Relaxed structures from a DFT study of pyrrole adsorbed on bare CoSi2(111), ending in a Si-Co-Si trilayer

They can include metastable forms and reference structures, such as a clean host or a free molecule. Learned potentials proposed many of the starting structures, and made any amorphous part.

A slab (C4Co27H5NSi54), relaxed in r2SCAN+rVV10 with the first 27 atoms held:
91
Lattice="11.2586 0 0 -5.6293 9.7502 0 0 0 29" pbc="T T F"
Si 0 0 5
Si 3.753 0 5
Si 7.506 0 5
Si -1.876 3.25 5
Si 1.876 3.25 5
Si 5.629 3.25 5
Si -3.753 6.5 5
Si 0 6.5 5
Si 3.753 6.5 5
Co 0 2.167 5.766
Co 3.753 2.167 5.766
Co 7.506 2.167 5.766
Co -1.876 5.417 5.766
Co 1.876 5.417 5.766
Co 5.629 5.417 5.766
Co -3.753 8.667 5.766
Co 0 8.667 5.766
Co 3.753 8.667 5.766
Si 1.876 1.083 6.532
Si 5.629 1.083 6.532
Si 9.382 1.083 6.532
Si 0 4.333 6.532
Si 3.753 4.333 6.532
Si 7.506 4.333 6.532
Si -1.876 7.583 6.532
Si 1.876 7.583 6.532
Si 5.629 7.583 6.532
Si 0.002 2.162 8.03
Si 3.746 2.172 8.04
Si 7.518 2.174 8.041
Si -1.878 5.404 8.043
Si 1.883 5.4 8.043
Si 5.634 5.414 8.039
Si -3.76 8.669 8.042
Si 0.006 8.669 8.049
Si 3.771 8.669 8.043
Co 1.867 1.087 8.836
Co 5.633 1.093 8.842
Co 9.397 1.087 8.834
Co 0.001 4.314 8.833
Co -1.877 7.581 8.848
Co 1.89 7.577 8.842
Co 3.761 4.331 8.853
Co 7.507 4.334 8.855
Co 5.637 7.577 8.853
Si 3.75 0.005 9.575
Si 7.514 0.003 9.575
Si 1.88 3.248 9.635
Si 9.383 3.246 9.643
Si 0.004 6.488 9.562
Si 3.766 6.494 9.645
Si -5.628 9.746 9.643
Si 5.634 3.257 9.653
Si 7.503 6.494 9.652
Si 1.862 1.088 11.125
Si 5.633 1.097 11.145
Si 9.402 1.087 11.124
Si 0.001 4.304 11.121
Si 3.764 4.33 11.145
Si 7.511 4.33 11.148
Si 1.9 7.572 11.149
Si 5.639 7.578 11.146
Si -1.881 7.577 11.159
Co 3.747 0.005 11.846
Co 7.513 0.003 11.845
Co 0.004 6.479 11.829
Co 0.001 0.002 11.945
Co -1.868 3.242 11.947
Co 1.871 3.245 11.931
Co 5.637 3.249 11.963
Co -3.744 6.498 11.961
Co 3.761 6.498 11.951
Si 1.875 5.41 12.544
Si 0.017 8.652 12.528
Si 0.001 2.164 12.608
Si 3.74 2.169 12.554
Si 7.517 2.152 12.564
Si -1.863 5.41 12.562
Si 5.63 5.418 12.61
Si -3.753 8.677 12.567
Si 3.748 8.675 12.561
H 4.829 0.934 14.673
H -1.148 8.137 14.679
C -0.184 8.639 14.654
N 5.479 0.245 15.042
H 1.264 7.031 15.155
C 1.003 8.076 15.222
C 6.649 0.529 15.61
C 1.757 9.095 15.765
H 6.916 1.546 15.853
H 2.742 9.024 16.196

A slab (C4Co27H5NSi54), relaxed in r2SCAN+rVV10 with the first 27 atoms held:
91
Lattice="11.2586 0 0 -5.6293 9.7502 0 0 0 29" pbc="T T F"
Si 0 0 5
Si 3.753 0 5
Si 7.506 0 5
Si -1.876 3.25 5
Si 1.876 3.25 5
Si 5.629 3.25 5
Si -3.753 6.5 5
Si 0 6.5 5
Si 3.753 6.5 5
Co 0 2.167 5.766
Co 3.753 2.167 5.766
Co 7.506 2.167 5.766
Co -1.876 5.417 5.766
Co 1.876 5.417 5.766
Co 5.629 5.417 5.766
Co -3.753 8.667 5.766
Co 0 8.667 5.766
Co 3.753 8.667 5.766
Si 1.876 1.083 6.532
Si 5.629 1.083 6.532
Si 9.382 1.083 6.532
Si 0 4.333 6.532
Si 3.753 4.333 6.532
Si 7.506 4.333 6.532
Si -1.876 7.583 6.532
Si 1.876 7.583 6.532
Si 5.629 7.583 6.532
Si 0.016 2.169 8.04
Si 3.743 2.168 8.043
Si 7.514 2.16 8.049
Si -1.862 5.422 8.042
Si 1.878 5.418 8.03
Si 5.628 5.425 8.043
Si 0.001 8.649 8.043
Si -3.747 8.664 8.038
Si 3.762 8.653 8.042
Co 5.626 1.075 8.841
Co 9.398 1.075 8.845
Co 0.017 4.34 8.838
Co 3.745 4.342 8.831
Co 7.513 4.335 8.849
Co 1.882 7.569 8.834
Co 1.879 1.077 8.853
Co -1.875 7.579 8.853
Co 5.639 7.583 8.855
Si 1.882 3.247 9.635
Si -1.862 3.25 9.577
Si 5.624 3.251 9.557
Si 0.006 6.501 9.644
Si 3.76 6.502 9.642
Si -1.879 9.742 9.645
Si 1.882 9.741 9.577
Si -3.747 6.506 9.652
Si -5.616 9.742 9.654
Si 1.886 1.075 11.146
Si 5.627 1.069 11.147
Si 9.412 1.074 11.147
Si 0.031 4.344 11.127
Si 3.746 4.347 11.119
Si -1.866 7.579 11.146
Si 1.889 7.566 11.124
Si 5.644 7.581 11.149
Si 7.524 4.341 11.159
Co -1.85 3.253 11.848
Co 5.626 3.257 11.823
Co 1.891 9.743 11.847
Co 1.892 3.258 11.931
Co 0.019 6.5 11.947
Co 3.758 6.497 11.944
Co -3.742 6.494 11.96
Co -5.618 9.743 11.965
Co -1.865 9.744 11.951
Si 3.76 2.172 12.541
Si 7.498 2.161 12.526
Si 0.02 2.176 12.557
Si -1.855 5.413 12.568
Si 1.886 5.417 12.608
Si 5.628 5.409 12.559
Si -3.741 8.666 12.611
Si 0.021 8.668 12.564
Si 3.746 8.664 12.564
H 9.652 1.788 14.678
C 7.591 2.352 14.652
H 7.677 3.436 14.671
N 8.721 1.605 15.045
C 6.482 1.646 15.219
H 5.459 1.981 15.15
C 8.34 0.463 15.614
C 6.944 0.467 15.764
H 3.429 9.447 15.86
H 0.73 9.422 16.196

A slab (C4Co27H5NSi54), relaxed in r2SCAN+rVV10 with the first 27 atoms held:
91
Lattice="11.2586 0 0 -5.6293 9.7502 0 0 0 29" pbc="T T F"
Si 0 0 5
Si 3.753 0 5
Si 7.506 0 5
Si -1.876 3.25 5
Si 1.876 3.25 5
Si 5.629 3.25 5
Si -3.753 6.5 5
Si 0 6.5 5
Si 3.753 6.5 5
Co 0 2.167 5.766
Co 3.753 2.167 5.766
Co 7.506 2.167 5.766
Co -1.876 5.417 5.766
Co 1.876 5.417 5.766
Co 5.629 5.417 5.766
Co -3.753 8.667 5.766
Co 0 8.667 5.766
Co 3.753 8.667 5.766
Si 1.876 1.083 6.532
Si 5.629 1.083 6.532
Si 9.382 1.083 6.532
Si 0 4.333 6.532
Si 3.753 4.333 6.532
Si 7.506 4.333 6.532
Si -1.876 7.583 6.532
Si 1.876 7.583 6.532
Si 5.629 7.583 6.532
Si 0.004 2.164 8.048
Si 3.764 2.156 8.036
Si 7.501 2.155 8.035
Si -1.874 5.429 8.049
Si 1.88 5.429 8.049
Si 5.631 5.431 8.037
Si -3.736 8.651 8.036
Si 0.003 8.67 8.039
Si 3.741 8.651 8.035
Co 1.886 1.063 8.827
Co 5.633 1.085 8.845
Co 9.382 1.063 8.825
Co 3.763 4.336 8.84
Co 7.503 4.337 8.838
Co 5.633 7.593 8.824
Co 0.003 4.348 8.893
Co -1.86 7.58 8.865
Co 1.868 7.58 8.864
Si 1.894 3.234 9.526
Si 9.37 3.234 9.523
Si 5.633 3.244 9.624
Si -3.752 6.505 9.588
Si 3.761 6.505 9.591
Si -5.624 9.746 9.62
Si -1.868 9.748 9.638
Si 1.878 9.747 9.637
Si 0.005 6.517 9.684
Si 1.889 1.051 11.108
Si 5.637 1.102 11.116
Si 9.387 1.051 11.106
Si 3.795 4.329 11.136
Si 7.48 4.328 11.134
Si 5.636 7.591 11.107
Si 0.011 4.413 11.22
Si -1.86 7.58 11.165
Si 1.876 7.58 11.164
Co 1.89 3.233 11.781
Co 9.383 3.234 11.777
Co 5.637 3.25 11.944
Co -3.752 6.506 11.867
Co 3.763 6.506 11.872
Co -5.623 9.742 11.929
Co -1.891 9.748 11.95
Co 1.905 9.749 11.948
Co 0.008 6.585 12.078
Si 0.005 2.155 12.432
Si 3.748 2.167 12.535
Si 7.522 2.168 12.534
Si 0.006 8.826 12.542
Si -1.949 5.355 12.572
Si 1.958 5.355 12.578
Si 5.634 5.433 12.55
Si -3.769 8.663 12.57
Si 3.778 8.663 12.571
N 0.002 6.372 14.092
C -1.225 5.553 14.394
C 1.227 5.551 14.398
H 0.002 7.231 14.635
C -0.671 4.331 15.017
C 0.669 4.33 15.019
H -1.926 6.111 15.019
H 1.927 6.108 15.025
H -1.304 3.528 15.369
H 1.299 3.525 15.372

A slab (C4Co27H5NSi54), relaxed in r2SCAN+rVV10 with the first 27 atoms held:
91
Lattice="11.2586 0 0 -5.6293 9.7502 0 0 0 29" pbc="T T F"
Si 0 0 5
Si 3.753 0 5
Si 7.506 0 5
Si -1.876 3.25 5
Si 1.876 3.25 5
Si 5.629 3.25 5
Si -3.753 6.5 5
Si 0 6.5 5
Si 3.753 6.5 5
Co 0 2.167 5.766
Co 3.753 2.167 5.766
Co 7.506 2.167 5.766
Co -1.876 5.417 5.766
Co 1.876 5.417 5.766
Co 5.629 5.417 5.766
Co -3.753 8.667 5.766
Co 0 8.667 5.766
Co 3.753 8.667 5.766
Si 1.876 1.083 6.532
Si 5.629 1.083 6.532
Si 9.382 1.083 6.532
Si 0 4.333 6.532
Si 3.753 4.333 6.532
Si 7.506 4.333 6.532
Si -1.876 7.583 6.532
Si 1.876 7.583 6.532
Si 5.629 7.583 6.532
Si 0.002 2.167 8.03
Si 3.752 2.174 8.043
Si 7.52 2.171 8.042
Si -1.875 5.399 8.043
Si 1.886 5.403 8.042
Si 5.635 5.414 8.039
Si -3.762 8.668 8.042
Si 0.008 8.661 8.05
Si 3.769 8.669 8.04
Co 1.869 1.092 8.831
Co 5.636 1.085 8.849
Co 9.399 1.089 8.838
Co 0.005 4.318 8.835
Co -1.88 7.574 8.841
Co 1.893 7.576 8.845
Co 3.763 4.332 8.855
Co 7.507 4.329 8.853
Co 5.633 7.578 8.853
Si 3.748 0.001 9.558
Si 7.52 0 9.578
Si -1.871 3.25 9.645
Si 1.883 3.252 9.642
Si 0.006 6.491 9.575
Si 7.504 6.491 9.645
Si -5.623 9.747 9.635
Si 5.635 3.255 9.652
Si 3.767 6.492 9.653
Si 1.87 1.096 11.119
Si 9.413 1.094 11.127
Si 0.013 4.314 11.124
Si 3.768 4.33 11.149
Si 7.516 4.328 11.146
Si -1.878 7.569 11.147
Si 1.907 7.574 11.147
Si 5.641 7.575 11.145
Si 5.648 1.091 11.159
Co 3.75 0.006 11.825
Co 7.531 0.003 11.85
Co 0.015 6.492 11.845
Co 0.016 0.008 11.931
Co -1.858 3.249 11.948
Co 1.882 3.247 11.945
Co 5.641 3.244 11.961
Co -3.741 6.494 11.951
Co 3.766 6.493 11.962
Si -3.745 8.672 12.544
Si -0.009 8.66 12.527
Si 0.01 2.167 12.608
Si 3.752 2.158 12.56
Si 7.527 2.162 12.57
Si -1.855 5.417 12.562
Si 1.871 5.415 12.563
Si 5.642 5.416 12.611
Si 3.774 8.676 12.554
H 5.728 0.179 14.678
H 2.158 8.393 14.672
C 0.071 8.842 14.654
N 1.241 8.156 15.041
C -0.996 8.076 15.221
H -2.037 8.353 15.153
C 0.924 6.995 15.608
C -0.469 6.924 15.764
H 1.685 6.269 15.851
H -1.009 6.096 16.195

A slab (C4Co27H5NSi54), relaxed in rev-vdW-DF2 with the first 27 atoms held:
91
Lattice="11.3464 0 0 -5.6732 9.8263 0 0 0 29.2262" pbc="T T F"
Si 0 0 5.039
Si 3.782 0 5.039
Si 7.564 0 5.039
Si -1.891 3.275 5.039
Si 1.891 3.275 5.039
Si 5.673 3.275 5.039
Si -3.782 6.551 5.039
Si 0 6.551 5.039
Si 3.782 6.551 5.039
Co 0 2.184 5.811
Co 3.782 2.184 5.811
Co 7.565 2.184 5.811
Co -1.891 5.459 5.811
Co 1.891 5.459 5.811
Co 5.673 5.459 5.811
Co -3.782 8.735 5.811
Co 0 8.735 5.811
Co 3.782 8.735 5.811
Si 1.891 1.091 6.583
Si 5.673 1.091 6.583
Si 9.455 1.091 6.583
Si 0 4.367 6.583
Si 3.782 4.367 6.583
Si 7.564 4.367 6.583
Si -1.891 7.642 6.583
Si 1.891 7.642 6.583
Si 5.673 7.642 6.583
Si 0.017 2.187 8.102
Si 3.771 2.186 8.105
Si 7.572 2.176 8.115
Si -1.876 5.465 8.105
Si 1.892 5.462 8.09
Si 5.669 5.468 8.105
Si -3.777 8.732 8.101
Si 0.001 8.716 8.104
Si 3.79 8.719 8.103
Co 1.893 1.086 8.927
Co 5.667 1.081 8.91
Co 9.473 1.082 8.913
Co 0.018 4.375 8.91
Co 3.771 4.378 8.903
Co 7.57 4.37 8.918
Co -1.89 7.638 8.926
Co 1.896 7.628 8.907
Co 5.682 7.641 8.928
Si 5.667 3.276 9.639
Si -1.877 3.275 9.657
Si 1.897 3.273 9.725
Si -3.776 6.558 9.738
Si 0.006 6.552 9.734
Si 3.787 6.553 9.731
Si -5.66 9.818 9.741
Si -1.895 9.817 9.733
Si 1.897 9.818 9.667
Si 1.9 1.084 11.241
Si 5.668 1.076 11.235
Si 9.486 1.081 11.234
Si 0.03 4.378 11.221
Si 3.774 4.38 11.212
Si 7.581 4.378 11.247
Si -1.881 7.638 11.24
Si 1.902 7.627 11.218
Si 5.687 7.64 11.242
Co -1.868 3.279 11.944
Co 5.671 3.283 11.921
Co 1.904 3.282 12.039
Co 1.904 9.822 11.956
Co -3.772 6.547 12.063
Co 3.786 6.548 12.05
Co 0.017 6.551 12.055
Co -5.662 9.819 12.069
Co -1.882 9.819 12.057
Si 7.554 2.179 12.642
Si 0.015 2.193 12.693
Si 3.791 2.189 12.68
Si -1.873 5.455 12.703
Si 1.899 5.46 12.743
Si 5.672 5.451 12.696
Si -3.772 8.734 12.75
Si 0.021 8.738 12.706
Si 3.773 8.733 12.701
H 9.729 1.793 14.829
C 7.665 2.374 14.83
H 7.766 3.464 14.828
N 8.789 1.603 15.191
H 5.518 2.019 15.314
C 6.545 1.668 15.372
C 8.393 0.438 15.729
C 6.995 0.458 15.88
H 3.435 9.478 15.954
H 0.722 9.478 16.29

A slab (C4Co27H5NSi54), relaxed in vdW-DF2 with the first 27 atoms held:
91
Lattice="11.6053 0 0 -5.8027 10.0505 0 0 0 29.8932" pbc="T T F"
Si 0 0 5.154
Si 3.869 0 5.154
Si 7.737 0 5.154
Si -1.934 3.35 5.154
Si 1.934 3.35 5.154
Si 5.802 3.35 5.154
Si -3.869 6.7 5.154
Si 0 6.7 5.154
Si 3.869 6.7 5.154
Co 0 2.234 5.944
Co 3.869 2.234 5.944
Co 7.737 2.234 5.944
Co -1.934 5.584 5.944
Co 1.934 5.584 5.944
Co 5.802 5.584 5.944
Co -3.869 8.934 5.944
Co 0 8.934 5.944
Co 3.869 8.934 5.944
Si 1.934 1.116 6.733
Si 5.802 1.116 6.733
Si 9.671 1.116 6.733
Si 0 4.466 6.733
Si 3.869 4.466 6.733
Si 7.737 4.466 6.733
Si -1.934 7.817 6.733
Si 1.934 7.817 6.733
Si 5.802 7.817 6.733
Si 0.012 2.236 8.28
Si 3.866 2.234 8.281
Si 7.744 2.231 8.289
Si -1.924 5.583 8.281
Si 1.939 5.581 8.277
Si 5.805 5.584 8.282
Si -3.863 8.932 8.281
Si 0.004 8.927 8.283
Si 3.875 8.929 8.283
Co 1.938 1.115 9.13
Co 5.801 1.113 9.118
Co 9.685 1.115 9.12
Co 0.01 4.468 9.127
Co 3.868 4.468 9.122
Co 7.744 4.468 9.123
Co -1.93 7.813 9.128
Co 1.939 7.81 9.121
Co 5.809 7.815 9.13
Si 7.742 -0.001 9.934
Si 5.806 3.35 9.946
Si 1.94 3.348 9.974
Si -1.927 3.35 9.953
Si -3.863 6.701 9.973
Si 0.005 6.699 9.974
Si 3.873 6.698 9.97
Si -5.795 10.048 9.977
Si -1.932 10.047 9.97
Si 1.946 1.112 11.506
Si 5.805 1.113 11.497
Si 9.695 1.116 11.496
Si 0.017 4.467 11.502
Si 3.875 4.464 11.497
Si 7.75 4.472 11.501
Si -1.922 7.812 11.503
Si 1.946 7.808 11.497
Si 5.815 7.814 11.504
Co 7.749 0.001 12.277
Co 1.944 3.347 12.333
Co -1.922 3.352 12.306
Co 5.812 3.353 12.297
Co -3.858 6.701 12.333
Co 0.013 6.699 12.335
Co 3.877 6.694 12.328
Co -5.79 10.048 12.339
Co -1.925 10.045 12.33
Si 7.737 2.228 13.018
Si 5.81 5.583 13.05
Si 0.013 8.942 13.047
Si 3.87 8.932 13.029
Si 0.002 2.234 13.057
Si 3.881 2.232 13.051
Si -1.93 5.585 13.053
Si 1.941 5.585 13.062
Si -3.862 8.935 13.064
H 9.927 0.683 16.018
H 8.719 2.898 16.07
N 8.936 0.764 16.192
C 8.221 1.95 16.169
C 6.882 1.633 16.367
H 6.071 2.341 16.414
H 2.63 8.738 16.405
C 2.269 9.752 16.376
C 6.789 0.217 16.494
H 0.09 9.691 16.653
